Relaxed structures: I41/amd WB(001) on Fm-3m TiN(100)

1 cell of WB(001) on 1 of TiN(100), with [100] along [011]; the film is strained by −4.2% and −4.2% in the plane and +4.2% along its normal. The learned potential PET-MAD placed the film on the substrate, for up to three pairs of terminations. DFT then relaxed up to 6 Å on each side of the interface, with the rest of the substrate held and the rest of the film rigid, and the same atoms of each slab alone.

The interface (6 B, 6 N, 6 Ti and 6 W atoms), relaxed in r2SCAN+rVV10:
24
Lattice="2.9929 0 0 0 2.9929 0 0 0 38.4" pbc="T T F"
N 0.001 2.993 7.08
Ti 1.496 1.494 7.262
N 1.496 1.495 9.243
Ti 2.991 2.991 9.263
Ti 1.494 1.496 11.343
N 2.992 2.992 11.373
N 1.495 1.496 13.447
Ti 2.992 2.992 13.487
Ti 1.495 1.497 15.537
N 2.992 0 15.586
Ti 2.992 0 17.644
N 1.496 1.497 17.721
B 2.993 0.001 19.85
W 1.496 1.497 19.87
W 0 0.001 22.001
B 1.497 1.498 22.754
B 0 1.498 23.786
W 1.497 0.001 24.542
W 0 1.497 26.396
B 1.496 0.003 27.141
B 1.496 1.5 28.205
W 0.001 0.003 28.908
W 1.497 1.498 30.808
B 0 0.002 31.32

The strained slab of I41/amd WB(001) alone (6 B and 6 W atoms), relaxed in r2SCAN+rVV10:
12
Lattice="2.9929 0 0 0 2.9929 0 0 0 25.6" pbc="T T F"
B 0.002 0.002 6.936
W 1.499 1.499 7.453
W 0.002 0.003 9.311
B 1.499 1.499 10.04
B 0.002 1.499 11.088
W 1.499 0.003 11.832
W 0.003 1.499 13.722
B 1.499 0.004 14.466
B 1.498 1.502 15.531
W 0.003 0.005 16.234
W 1.499 1.5 18.133
B 0.002 0.004 18.645
